Relaxed structures: amorphous Sb54Ge7Te25Se14

A learned potential made each cell by melting and quenching, and DFT then relaxed it at 0 K.

A cell of the glass, with its volume free (7 Ge, 54 Sb, 14 Se and 25 Te atoms), relaxed in r2SCAN+rVV10:
100
Lattice="14.7884 0 0 0 14.7884 0 0 0 14.7884" pbc="T T T"
Se 0.54 13.819 0.34
Te 10.033 4.077 0.429
Te 7.776 10.559 0.412
Sb 6.8 2.553 0.731
Ge 3.047 4.368 0.846
Sb 0.021 10.709 0.776
Te 6.747 14.099 0.787
Se 13.963 3.463 1.057
Se 4.186 10.013 1.229
Sb 8.419 7.967 1.27
Te 5.53 5.127 1.408
Sb 0.316 7.841 1.373
Ge 12.176 5.116 1.488
Sb 11.294 13.1 1.631
Sb 11.129 8.663 1.748
Sb 4.848 0.97 2.115
Sb 3.817 12.375 2.224
Sb 1.374 5.099 2.838
Sb 8.754 13.474 3.034
Sb 1.178 11.831 3.184
Te 8.781 1.557 3.289
Se 14.432 14.6 3.513
Sb 8.54 5.044 3.554
Se 3.111 6.854 3.75
Sb 6.916 7.6 3.771
Sb 13.548 8.962 3.884
Sb 12.724 1.727 4.12
Se 1.986 2.837 4.07
Sb 11.393 4.962 4.127
Te 12.025 11.385 4.354
Te 8.287 9.923 4.722
Sb 5.342 3.399 4.788
Te 6.025 13.601 4.903
Sb 2.512 10.06 5.086
Te 11.405 7.579 5.232
Sb 3.243 14.357 5.268
Ge 14.781 2.825 5.472
Sb 14.055 13.074 5.594
Sb 3.785 5.582 5.926
Sb 5.878 10.915 5.95
Te 9.986 13.459 5.87
Te 0.194 5.386 6.142
Sb 9.01 1.606 6.164
Te 7.675 4.304 6.213
Se 5.745 7.179 6.397
Te 0.163 9.086 6.363
Sb 12.251 0.323 6.625
Ge 6.709 0.427 6.95
Sb 4.358 1.714 6.985
Te 2.854 12.199 7.07
Te 0.685 1.194 7.395
Sb 12.852 6.511 7.601
Te 11.305 4.207 7.769
Sb 9.661 10.311 8.016
Sb 8.854 7.493 8.093
Sb 6.951 11.105 8.621
Sb 4.395 8.628 8.727
Se 13.19 12.646 8.987
Se 0.995 9.928 9.203
Sb 0.107 3.443 9.318
Te 5.839 3.443 9.263
Se 2.784 6.57 9.292
Sb 7.167 13.959 9.263
Sb 9.778 0.449 9.47
Sb 13.158 10.097 9.606
Sb 6.661 7.343 9.915
Sb 3.542 0.695 10.108
Sb 10.319 5.896 10.063
Ge 4.336 12.134 10.311
Ge 11.268 13.11 10.389
Te 12.944 1.687 10.468
Se 10.201 10.922 10.571
Te 13.994 6.205 10.687
Sb 7.943 4.443 10.987
Sb 4.118 5.021 10.971
Se 4.035 9.803 11.13
Te 1.987 13.333 11.168
Sb 1.088 8.406 11.31
Sb 2.096 2.901 11.403
Ge 5.966 0.523 11.506
Sb 8.91 1.836 11.918
Sb 7.145 9.362 11.897
Se 13.783 9.937 12.146
Sb 11.524 3.315 12.461
Te 9.601 7.887 12.477
Te 5.787 12.815 12.494
Sb 12.411 13.048 12.826
Sb 14.348 0.408 12.952
Se 5.207 2.476 13.32
Sb 14.44 4.755 13.266
Te 5.54 7.671 13.497
Sb 7.84 6.062 13.88
Te 10.055 14.211 13.933
Te 2.087 6.235 13.966
Sb 2.465 10.316 14.095
Sb 2.911 13.252 14.136
Sb 3.052 1.745 14.632
Sb 12.794 7.111 14.605
Sb 12.282 1.587 14.687
Sb 10.597 10.831 14.739

A cell of the glass, with its volume free (7 Ge, 54 Sb, 14 Se and 25 Te atoms), relaxed in r2SCAN+rVV10:
100
Lattice="14.8435 0 0 0 14.8435 0 0 0 14.8435" pbc="T T T"
Se 5.973 12.618 0.058
Te 13.356 11.786 0.249
Te 3.367 5.436 0.317
Sb 12.076 8.494 0.93
Sb 14.292 14.376 0.888
Sb 9.93 2.688 0.952
Sb 3.58 14.474 1.028
Sb 8.289 0.305 1.115
Sb 10.003 6.438 1.171
Ge 9.28 11.359 1.347
Se 10.35 13.515 1.333
Sb 1.864 1.831 1.843
Te 7.497 4 1.845
Sb 1.376 10.567 1.786
Ge 6.844 11.419 1.838
Sb 5.938 8.915 2.119
Te 13.665 4.405 2.215
Se 1.575 13.161 2.357
Sb 3.953 3.746 2.543
Ge 13.445 6.982 2.719
Se 0.967 7.534 2.715
Sb 5.357 0.429 3.218
Sb 8.485 7.863 3.151
Te 10.344 10.018 3.349
Sb 11.306 2.462 3.537
Se 3.095 10.252 3.758
Te 13.48 14.746 3.761
Te 6.646 12.86 3.999
Sb 1.847 4.752 4.223
Sb 11.033 13.449 4.227
Se 9.503 0.686 4.513
Sb 9.779 4.67 4.72
Sb 14.172 11.006 4.728
Se 12.667 7.581 4.912
Sb 1.306 8.818 5.008
Sb 3.295 14.305 5.016
Sb 6.181 5.545 5.075
Sb 1.613 1.871 5.223
Sb 6.045 9.288 5.711
Te 6.179 2.838 5.897
Ge 11.975 5.529 5.986
Te 3.551 6.162 5.991
Sb 14.009 3.86 6.411
Te 8.168 10.923 6.649
Te 0.922 12.283 6.66
Sb 9.302 2.868 6.885
Sb 12.354 10.324 6.864
Sb 9.594 8.46 7.142
Te 11.593 13.042 7.141
Sb 3.738 2.442 7.281
Te 4.083 10.356 7.341
Se 4.412 14.77 7.359
Sb 12.087 2.042 7.465
Sb 6.971 7.03 7.558
Ge 14.03 14.291 7.554
Te 0.264 7.835 8.079
Se 11.348 6.253 8.223
Sb 0.981 4.493 8.656
Sb 9.004 5.089 8.776
Sb 14.284 10.391 9.029
Sb 6.365 11.464 9.014
Te 8.146 0.278 9.329
Se 0.888 2.029 9.524
Sb 3.9 7.658 9.779
Se 13.931 13.485 10.014
Sb 9.803 9.01 10.064
Te 11.562 2.723 10.178
Sb 10.754 14.761 10.242
Sb 7.214 2.817 10.277
Te 9.203 11.746 10.291
Sb 1.686 13.661 10.332
Sb 6.537 8.908 10.358
Sb 2.312 10.811 10.408
Sb 14.446 6.376 10.461
Sb 3.295 3.697 10.942
Te 12.548 9.237 11.01
Te 5.414 5.561 11.136
Sb 4.945 1.31 11.245
Sb 14.086 1.427 11.614
Te 4.627 12.213 11.559
Te 10.192 5.657 12.028
Sb 2.028 7.142 12.024
Sb 8.908 3.082 12.684
Sb 0.936 9.724 12.695
Te 14.699 3.984 12.774
Sb 6.703 10.65 12.836
Ge 11.598 11.795 12.902
Ge 10.566 14.205 12.906
Te 1.402 14.608 13.019
Se 8.285 0.036 13.322
Sb 8.443 7.131 13.735
Sb 2.627 3.029 13.895
Te 5.274 1.695 14.041
Sb 6.788 4.688 13.994
Se 13.512 7.149 14.006
Se 9.833 10.42 14.057
Te 12.161 1.098 14.164
Sb 5.018 8.687 14.159
Sb 3.088 10.856 14.311
Sb 12.451 4.807 14.351

A cell of the glass, with its volume free (7 Ge, 54 Sb, 14 Se and 25 Te atoms), relaxed in r2SCAN+rVV10:
100
Lattice="14.745 0 0 0 14.745 0 0 0 14.745" pbc="T T T"
Ge 10.974 8.989 0.078
Sb 6.275 10.879 0.489
Sb 9.371 13.747 0.726
Se 1.28 6.806 0.841
Sb 9.858 4.936 1.049
Sb 2.235 4.146 1.284
Se 0.027 10.471 1.384
Se 3.277 1.48 1.525
Te 13.114 1.564 1.618
Sb 9.13 7.661 1.554
Sb 7.56 1.866 1.742
Sb 2.404 9.043 1.848
Ge 12.795 9.014 1.807
Te 8.786 11.096 1.92
Sb 0.166 14.138 2.069
Sb 6.308 4.522 2.232
Sb 13.674 6.448 2.402
Se 6.45 14.466 2.698
Te 3.065 12.042 2.784
Sb 0.069 3.39 3.229
Te 5.424 8.128 3.246
Sb 5.764 10.938 3.368
Te 3.878 4.561 3.606
Te 10.487 13.964 3.74
Sb 1.827 1.057 3.752
Ge 10.447 7.921 3.877
Se 11.919 9.873 3.873
Sb 11.674 1.691 4.204
Sb 13.71 12.795 4.316
Se 11.777 6.047 4.456
Ge 8.019 0.34 4.627
Te 7.823 4.978 4.629
Te 0.823 8.917 4.57
Sb 1.584 11.658 5.227
Te 5.252 1.541 5.632
Te 0.763 5.298 5.728
Sb 13.854 0.504 5.793
Sb 6.557 7.346 5.771
Te 8.971 8.83 5.832
Sb 2.809 7.35 6.043
Te 7.724 12.769 6.043
Se 4.698 9.992 6.438
Sb 4.343 13.741 6.471
Sb 2.527 3.147 6.742
Sb 10.508 11.945 6.808
Te 9.385 2.201 6.891
Sb 13.697 7.966 6.87
Sb 10.348 5.473 7.351
Te 13.303 10.767 7.383
Sb 6.569 3.324 7.473
Se 2.016 14.196 7.546
Sb 12.739 3.732 7.779
Se 4.155 4.899 7.752
Sb 12.085 14.291 7.957
Sb 1.401 7.85 8.497
Ge 5.604 10.758 8.482
Sb 1.881 10.684 8.627
Sb 6.257 13.427 8.578
Se 7.565 9.361 8.795
Te 0.866 2.726 9.036
Te 11.816 7.408 9.104
Sb 10.998 1.991 9.27
Sb 9.044 11.562 9.322
Te 8.301 5.256 9.394
Te 5.957 1.907 9.909
Ge 13.077 5.234 9.985
Sb 1.659 0.056 10.131
Sb 14.141 10.75 10.095
Sb 13.651 13.579 10.323
Te 4.694 7.241 10.57
Sb 3.991 10.488 10.623
Sb 0.974 5.449 10.729
Sb 4.225 4.006 10.771
Se 10.781 10.522 10.948
Te 4.283 13.344 10.996
Te 9.221 14.267 11.076
Sb 9.269 6.781 11.578
Sb 11.458 4.044 11.779
Sb 7.038 8.704 11.771
Se 0.78 7.827 11.957
Te 13.521 2.11 12.099
Sb 8.447 2.464 12.334
Sb 2.711 2.06 12.531
Ge 11.509 0.122 12.552
Sb 3.09 7.309 13.041
Sb 9.272 10.375 13.058
Sb 7.762 12.916 13.059
Te 0.781 13.498 13.219
Sb 0.583 4.015 13.282
Se 12.174 7.566 13.275
Sb 0.484 10.689 13.45
Sb 8.014 5.1 13.603
Sb 4.739 3.851 13.726
Sb 3.259 10.054 13.944
Sb 6.262 1.392 13.96
Se 10.241 1.687 14.082
Sb 3.461 14.491 14.165
Te 6.261 8.073 14.482
Te 11.923 12.999 14.454
Sb 12.495 5.345 14.559

A cell of the glass, with its volume free (7 Ge, 54 Sb, 14 Se and 25 Te atoms), relaxed in r2SCAN+rVV10:
100
Lattice="14.8625 0 0 0 14.8625 0 0 0 14.8625" pbc="T T T"
Sb 0.484 6.402 0.04
Sb 2.027 13.192 0.205
Sb 9.7 1.719 0.93
Te 8 5.881 0.88
Sb 3.209 5.738 0.964
Te 8.699 13.332 0.982
Sb 10.6 10.742 1.241
Se 11.977 8.427 1.311
Sb 6.032 14.597 1.387
Te 3.047 0.612 1.66
Se 13.91 4.937 1.664
Sb 14.08 0.858 1.858
Sb 6.072 4.085 1.931
Sb 14.358 9.516 2.031
Sb 10.569 4.116 2.35
Sb 5.234 10.829 2.27
Sb 2.34 11.27 2.307
Sb 0.765 3.193 2.626
Sb 7.542 1.776 2.848
Sb 11.573 1.477 3.105
Sb 8.236 7.338 3.296
Ge 13.065 11.598 3.359
Se 5.757 13.082 3.538
Sb 9.174 10.838 3.732
Sb 11.157 6.909 3.93
Sb 14.609 13.788 3.959
Sb 2.644 13.482 4.145
Te 4.1 2.517 4.207
Se 2.402 5.761 4.192
Sb 10.669 13.298 4.228
Se 14.374 8.134 4.32
Te 5.427 9.225 4.539
Sb 2.227 8.323 4.583
Ge 9.247 3.692 4.768
Te 7.123 5.302 4.9
Sb 14.488 3.898 5.199
Ge 10.849 9.276 5.17
Se 8.481 14.521 5.15
Sb 13.256 10.359 5.798
Sb 4.359 0.432 5.947
Te 10.888 5.281 6.335
Sb 12.783 1.91 6.423
Sb 3.613 5.205 6.502
Te 1.945 11.876 6.47
Sb 9.303 1.587 6.632
Te 11.595 12.723 6.846
Sb 14.143 14.254 6.818
Se 9.172 9.084 6.877
Ge 1.549 3.578 7.015
Sb 4.405 10.542 7.14
Te 6.594 12.365 7.148
Se 6.76 2.164 7.195
Sb 14.407 6.651 7.31
Te 2.059 1.049 7.539
Sb 2.26 7.673 7.459
Te 6.001 7.988 8.15
Sb 10.001 7.298 8.587
Sb 7.461 5.63 9.012
Sb 12.848 3.043 9.129
Sb 13.185 8.645 9.052
Sb 0.402 4.565 9.219
Se 8.812 14.544 9.285
Te 4.58 3.828 9.498
Sb 7.016 1.715 9.776
Te 0.7 10.151 9.823
Se 9.257 3.426 9.851
Se 4.814 14.552 9.892
Te 3.995 11.134 10.05
Sb 6.555 12.571 9.954
Sb 14.082 0.642 10.402
Sb 11.742 11.321 10.515
Te 9.077 9.497 10.553
Sb 2.859 7.23 10.82
Sb 5.319 8.723 10.774
Sb 10.688 0.506 11.012
Te 1.826 1.754 10.982
Te 11.638 5.712 11.109
Sb 14.489 12.318 11.289
Sb 13.772 7.504 11.617
Ge 4.464 5.258 11.664
Te 7.062 5.94 11.856
Sb 9.235 2.729 12.416
Sb 4.707 0.121 12.516
Sb 10.389 12.93 12.466
Se 7.263 0.068 12.814
Se 0.491 4.893 12.78
Sb 9.683 8.016 12.833
Sb 12.187 9.606 12.836
Te 2.225 8.898 13.065
Te 13.317 0.858 13.174
Ge 7.759 12.471 13.442
Te 11.403 4.231 13.456
Te 4.215 12.348 13.458
Sb 1.536 2.663 13.653
Ge 3.817 4.103 13.759
Sb 14.32 11.308 13.977
Se 5.792 2.937 14.398
Sb 12.349 13.37 14.542
Te 4.298 8.131 14.747
Te 8.334 9.571 14.808

A cell of the glass, with its volume free (7 Ge, 54 Sb, 14 Se and 25 Te atoms), relaxed in r2SCAN+rVV10:
100
Lattice="14.7095 0 0 0 14.7095 0 0 0 14.7095" pbc="T T T"
Te 10.918 2.265 0.236
Te 14.393 7.841 0.153
Sb 12.397 9.898 0.289
Se 14.424 11.693 0.353
Se 3.105 9.4 0.707
Sb 12.265 4.779 0.84
Sb 7.465 4.378 1.236
Sb 7.751 8.748 1.268
Te 2.936 4.606 1.401
Sb 10.316 12.21 1.42
Te 1.739 0.197 1.587
Ge 4.045 13.269 1.65
Sb 6.238 11.176 1.761
Ge 0.992 10.074 1.894
Te 13.931 2.764 2.115
Ge 9.343 2.691 2.325
Sb 4.988 2.446 2.437
Sb 12.531 13.806 2.364
Sb 9.402 6.333 2.464
Sb 11.655 9.428 3.13
Ge 1.414 3.625 3.329
Se 2.458 12.028 3.292
Se 5.435 14.441 3.274
Se 5.472 6.617 3.487
Se 8.823 0.656 3.61
Sb 8.285 12.134 3.58
Te 13.394 7.288 3.852
Sb 2.782 1.355 4.014
Te 10.722 4.19 3.954
Sb 4.167 10.181 4.072
Sb 13.343 11.627 4.141
Se 2.305 8.339 4.307
Ge 10.983 14.537 4.442
Sb 7.719 6.578 4.793
Se 0.538 5.035 4.944
Sb 14.476 0.681 5.086
Sb 7.619 3.548 5.071
Sb 8.158 9.612 5.096
Sb 3.965 6.072 5.612
Sb 0.147 9.001 5.66
Te 4.937 3.233 5.901
Sb 11.097 12.346 6.098
Te 11.983 1.529 6.162
Se 10.652 6.44 6.341
Sb 10.741 9.169 6.303
Sb 7.516 14.467 6.344
Te 4.556 11.391 6.59
Sb 0.556 13.16 6.747
Te 1.304 2.379 6.869
Se 5.646 7.248 7.181
Sb 1.239 6.759 7.379
Sb 8.63 2.272 7.503
Ge 2.141 10.467 7.624
Sb 7.163 10.135 7.946
Sb 4.966 0.114 7.957
Sb 12.796 4.475 8.015
Sb 8.948 6.144 8.319
Sb 12.818 13.241 8.308
Sb 8.631 12.754 8.38
Te 3.179 4.493 8.625
Sb 2.039 0.16 8.658
Se 13.886 6.626 9.029
Te 13.209 10.509 9.01
Sb 6.165 2.545 9.085
Se 2.442 8.398 9.092
Te 9.663 8.822 9.093
Ge 4.563 6.938 9.511
Te 14.045 2.375 9.581
Te 2.744 11.885 9.816
Sb 10.706 4.544 10.005
Te 10.023 0.51 10.179
Te 6.089 13.409 10.186
Te 5.722 9.545 10.568
Sb 1.42 4.713 10.888
Sb 0.554 13.268 11.209
Sb 7.46 0.982 11.28
Te 6.687 4.923 11.318
Se 9.581 11.404 11.274
Sb 12.081 6.579 11.577
Sb 13.453 11.039 11.831
Te 2.89 2.444 11.934
Sb 12.415 2.439 11.948
Sb 7.716 8.034 11.914
Sb 0.487 8.707 12.225
Se 2.946 6.39 12.271
Sb 10.795 13.403 12.321
Sb 2.997 10.055 12.941
Sb 13.81 4.727 13.065
Sb 4.82 13.821 13.137
Sb 8.743 3.81 13.244
Sb 4.543 4.451 13.2
Te 13.946 0.479 13.358
Te 10.074 6.349 13.606
Sb 9.309 9.889 13.593
Sb 2.073 12.725 13.588
Sb 7.038 11.906 13.797
Te 6.013 7.5 14.181
Sb 8.832 14.081 14.434
Te 5.607 1.585 14.473
Sb 1.129 2.489 14.54

A cell of the glass, with its volume free (7 Ge, 54 Sb, 14 Se and 25 Te atoms), relaxed in r2SCAN+rVV10:
100
Lattice="14.8477 0 0 0 14.8477 0 0 0 14.8477" pbc="T T T"
Sb 1.994 5.505 0.163
Sb 8.945 11.477 0.351
Sb 13.287 0.561 0.61
Te 6.981 13.85 0.806
Te 1.306 8.123 1.013
Te 1.427 12.199 0.974
Te 14.057 5.023 1.059
Sb 10.907 7.489 1.345
Sb 4.807 0.753 1.488
Ge 12.148 13.109 1.501
Sb 6.284 3.495 1.59
Se 2.115 1.929 1.715
Te 8.459 8.957 1.671
Ge 10.447 3.535 2.042
Te 7.09 6.211 2.231
Sb 5.547 10.599 2.325
Se 8.454 2.143 2.409
Se 10.074 13.476 2.621
Sb 12.553 2.083 2.922
Se 13.485 11.943 3.1
Sb 3.368 12.389 3.052
Sb 2.071 4.04 3.243
Sb 12.44 8.76 3.448
Sb 10.123 5.757 3.518
Sb 4.409 8.44 3.907
Sb 4.798 3.648 4.191
Sb 0.964 0.197 4.427
Sb 4.501 0.768 4.425
Sb 11.028 0.171 4.473
Sb 10.071 10.187 4.47
Sb 12.798 6.123 4.583
Sb 0.747 8.788 4.686
Te 6.357 11.795 4.805
Sb 6.424 6.684 4.946
Sb 13.419 13.505 5.219
Sb 0.187 2.852 5.27
Sb 8.334 3.508 5.289
Te 7.202 0.651 5.42
Sb 2.057 11.322 5.398
Te 2.243 6.501 5.682
Te 8.748 8.119 5.904
Se 10.846 3.08 5.98
Sb 4.556 10.138 6.244
Te 13.884 9.38 6.844
Sb 11.308 11.364 6.924
Se 9.313 13.099 7.112
Sb 12.088 6.99 7.242
Sb 1.382 14.796 7.311
Se 1.357 2.509 7.573
Se 8.072 4.555 7.687
Te 4.065 13.837 7.703
Ge 10.463 4.699 7.828
Te 4.974 3.203 7.903
Ge 9.963 0.472 8.029
Te 12.74 0.436 8.156
Sb 6.259 0.727 8.217
Sb 1.668 5.963 8.399
Te 5.139 7.093 8.367
Te 13.839 5.238 8.63
Sb 9.908 9.454 8.686
Sb 7.44 10.924 8.794
Sb 0.41 11.818 9.048
Te 2.027 8.66 9.241
Sb 12.687 12.891 9.742
Ge 5.13 4.955 9.949
Sb 8.634 6.843 10.22
Sb 14.283 9.355 10.213
Sb 6.422 8.694 10.367
Te 10.682 3.951 10.501
Se 9.745 14.836 10.483
Sb 8.293 2.329 10.598
Te 2.239 0.526 10.744
Te 4.118 11.495 10.911
Sb 2.821 4.084 11.044
Sb 10.861 10.404 11.24
Sb 12.216 1.353 11.304
Se 6.999 4.995 11.444
Sb 8.387 12.053 11.36
Sb 1.65 12.696 11.552
Sb 5.312 0.904 11.716
Se 13.556 13.953 11.987
Sb 3.499 8.029 12.078
Se 14.067 3.269 12.221
Sb 1.288 6.192 12.281
Te 12.551 6.928 12.281
Sb 9.788 8.016 12.667
Se 0.086 10.046 12.65
Se 7.635 1.665 13.003
Sb 5.584 13.091 13.018
Te 7.36 10.103 13.206
Sb 1.514 1.345 13.427
Sb 3.988 2.863 13.41
Ge 12.788 4.652 13.681
Te 10.862 1.039 13.999
Sb 10.286 3.819 14.22
Te 4.968 6.871 14.315
Ge 13.614 8.736 14.25
Te 11.724 11.406 14.364
Sb 3.138 13.975 14.465
Sb 3.605 9.309 14.706
